Relaxed point defects in ZrScAlFe3 (P63mc)

Each is one defect in a periodic cell, named by the atoms that it adds and removes. Nearby atoms may have rearranged, and its site needn't be the most stable one. Unless it was free, the lattice is the bulk crystal's, which may come from another functional.

One Sc vacancy (Al8Fe24Sc7Zr8, net moment 0.2 μB), relaxed in r2SCAN:
47
Lattice="-2.5302 4.3824 -8.2442 -2.5302 4.3824 8.2442 10.1207 0 0" pbc="T T T"
Fe -1.209 5.094 -6.201
Fe 1.22 5.14 -6.187
Fe 3.84 5.138 -6.182
Fe 6.268 5.091 -6.196
Sc 0.017 2.931 -4.629
Sc 5.045 2.93 -4.636
Al -2.525 4.372 -4.133
Al 2.526 4.38 -4.116
Zr -0.133 5.92 -3.662
Zr 5.198 5.923 -3.668
Fe 0.001 1.51 -2.053
Fe 5.061 1.5 -2.069
Fe -1.223 3.628 -2.053
Fe 1.219 3.625 -2.057
Fe 3.837 3.628 -2.069
Fe 6.291 3.632 -2.065
Fe 2.53 5.891 -2.069
Fe -2.528 5.88 -2.028
Sc 5.067 5.847 -0.552
Sc 2.508 1.468 -0.54
Sc 7.612 1.473 -0.52
Sc -0.005 5.821 -0.54
Al -0.006 0.014 0
Al 5.068 0.004 0.005
Al -2.521 4.37 0
Al 2.521 4.377 -0.019
Zr 5.057 2.922 0.506
Zr -2.526 7.307 0.517
Zr 2.528 7.301 0.506
Zr 0.004 2.924 0.766
Fe 2.579 2.889 2.037
Fe 7.543 2.883 2.048
Fe 3.837 5.137 2.044
Fe -1.254 5.171 2.043
Fe 1.261 5.172 2.037
Fe 6.28 5.138 2.051
Fe 0.001 7.251 2.057
Fe 5.06 7.252 2.051
Sc 5.06 2.904 3.608
Al -2.537 4.393 4.111
Al 2.537 4.386 4.102
Zr 0 5.69 4.582
Zr 5.062 5.844 4.628
Fe -1.232 3.635 6.216
Fe 1.237 3.636 6.214
Fe 3.83 3.633 6.175
Fe 6.291 3.632 6.179

One Zr vacancy (Al8Fe24Sc8Zr7, net moment 0.3 μB), relaxed in r2SCAN:
47
Lattice="-2.5302 4.3824 -8.2442 -2.5302 4.3824 8.2442 10.1207 0 0" pbc="T T T"
Al -2.526 4.377 -8.227
Fe -1.202 5.069 -6.151
Fe 1.228 5.135 -6.189
Fe 3.831 5.134 -6.197
Fe 6.259 5.068 -6.158
Sc 0.004 2.924 -4.656
Sc 5.057 2.919 -4.631
Al 2.543 4.39 -4.134
Al 7.578 4.397 -4.125
Zr -0.032 5.85 -3.594
Zr 5.09 5.86 -3.611
Fe 0.004 1.494 -2.116
Fe 5.058 1.512 -2.051
Fe -1.235 3.639 -2.116
Fe 1.242 3.639 -2.115
Fe 6.294 3.633 -2.051
Fe -2.529 5.887 -2.062
Fe 3.824 3.635 -2.048
Fe 2.529 5.876 -2.048
Sc 2.398 1.538 -0.467
Sc 7.727 1.54 -0.46
Sc 0.001 5.69 -0.467
Sc 5.06 5.843 -0.511
Al -2.533 4.389 0.018
Al 2.532 4.383 0.029
Zr 5.06 2.907 0.506
Zr -2.516 7.312 0.496
Zr 2.518 7.311 0.506
Fe 2.602 2.894 2.104
Fe 7.518 2.886 2.086
Fe 3.839 5.138 2.086
Fe 6.278 5.138 2.075
Fe -1.271 5.189 2.093
Fe 1.277 5.189 2.104
Fe 5.059 7.25 2.075
Fe 0 7.261 2.055
Sc 0.002 2.923 3.248
Sc 5.057 2.92 3.614
Al 2.523 4.378 4.148
Al 7.597 4.365 4.119
Zr -0.011 5.812 4.65
Zr 5.07 5.849 4.677
Fe -1.227 3.631 6.182
Fe 1.215 3.623 6.183
Fe 3.838 3.624 6.194
Fe 6.293 3.634 6.193
Al 2.526 4.38 8.233

One Fe vacancy (Al8Fe23Sc8Zr8, net moment 1 μB), relaxed in r2SCAN:
47
Lattice="-2.5302 4.3824 -8.2442 -2.5302 4.3824 8.2442 10.1207 0 0" pbc="T T T"
Fe -1.251 5.123 -6.184
Fe 3.851 5.143 -6.191
Fe 6.296 5.13 -6.181
Sc -0.016 2.907 -4.623
Sc 5.06 2.925 -4.635
Al -2.528 4.381 -4.103
Al 2.546 4.374 -4.115
Zr 5.055 5.847 -3.601
Zr -0.027 5.86 -3.533
Fe -0.006 1.505 -2.067
Fe 1.224 3.637 -2.081
Fe 3.844 3.628 -2.054
Fe 6.285 3.629 -2.052
Fe -2.53 5.89 -2.051
Fe 2.526 5.889 -2.076
Fe 5.053 1.502 -2.05
Fe -1.227 3.628 -2.048
Sc 2.512 1.473 -0.604
Sc 7.587 1.461 -0.521
Sc -0.002 5.846 -0.498
Sc 5.051 5.845 -0.519
Al -2.531 4.382 0.002
Al 2.529 4.384 -0.016
Al 0.006 8.76 -0.006
Zr 0.019 2.909 0.51
Zr 5.074 2.944 0.495
Zr -2.549 7.283 0.485
Zr 2.526 7.31 0.517
Fe 2.529 2.905 2.059
Fe 7.578 2.879 2.064
Fe -1.239 5.146 2.063
Fe 1.234 5.133 2.058
Fe 3.832 5.122 2.065
Fe 6.281 5.137 2.059
Fe -0.006 7.243 2.054
Fe 5.07 7.268 2.066
Sc 0.013 2.911 3.599
Sc 5.069 2.94 3.619
Al 2.526 4.384 4.136
Al 7.587 4.383 4.122
Zr -0.009 5.847 4.613
Zr 5.054 5.845 4.638
Fe -1.229 3.629 6.171
Fe 1.226 3.638 6.195
Fe 3.842 3.628 6.175
Fe 6.283 3.632 6.181
Al -2.528 4.38 8.232

One Al vacancy (Al7Fe24Sc8Zr8, net moment 0.3 μB), relaxed in r2SCAN:
47
Lattice="-2.5302 4.3824 -8.2442 -2.5302 4.3824 8.2442 10.1207 0 0" pbc="T T T"
Al 2.53 4.381 -8.241
Fe -1.24 5.127 -6.202
Fe 1.224 5.137 -6.187
Fe 3.835 5.138 -6.187
Fe 6.301 5.128 -6.203
Sc -0.003 2.923 -4.648
Sc 5.062 2.923 -4.648
Al -2.53 4.383 -4.134
Al 2.529 4.382 -4.119
Zr 0.002 5.844 -3.611
Zr 5.059 5.849 -3.605
Fe 5.062 1.501 -2.056
Fe -1.227 3.623 -2.063
Fe 1.226 3.623 -2.052
Fe 3.831 3.633 -2.056
Fe 6.291 3.632 -2.067
Fe -2.536 5.891 -2.063
Fe 2.537 5.891 -2.053
Fe 0 1.491 -2.045
Sc 2.528 1.46 -0.518
Sc 7.592 1.46 -0.523
Sc 0 5.843 -0.508
Sc 5.061 5.845 -0.523
Al -2.529 4.383 0.004
Al 2.529 4.383 0.003
Zr 0 2.906 0.52
Zr 5.06 2.922 0.502
Zr -2.544 7.312 0.52
Zr 2.546 7.313 0.518
Fe 5.062 7.275 2.041
Fe 2.531 2.874 2.057
Fe 7.588 2.873 2.068
Fe -1.232 5.132 2.07
Fe 1.231 5.13 2.059
Fe 3.837 5.134 2.057
Fe 6.283 5.135 2.068
Fe -0.002 7.266 2.059
Sc 0 2.919 3.596
Sc 5.06 2.922 3.599
Al -2.53 4.383 4.135
Al 2.529 4.381 4.125
Zr -0.004 5.841 4.646
Zr 5.065 5.839 4.639
Fe -1.239 3.637 6.199
Fe 1.221 3.633 6.192
Fe 3.841 3.634 6.191
Fe 6.3 3.637 6.198
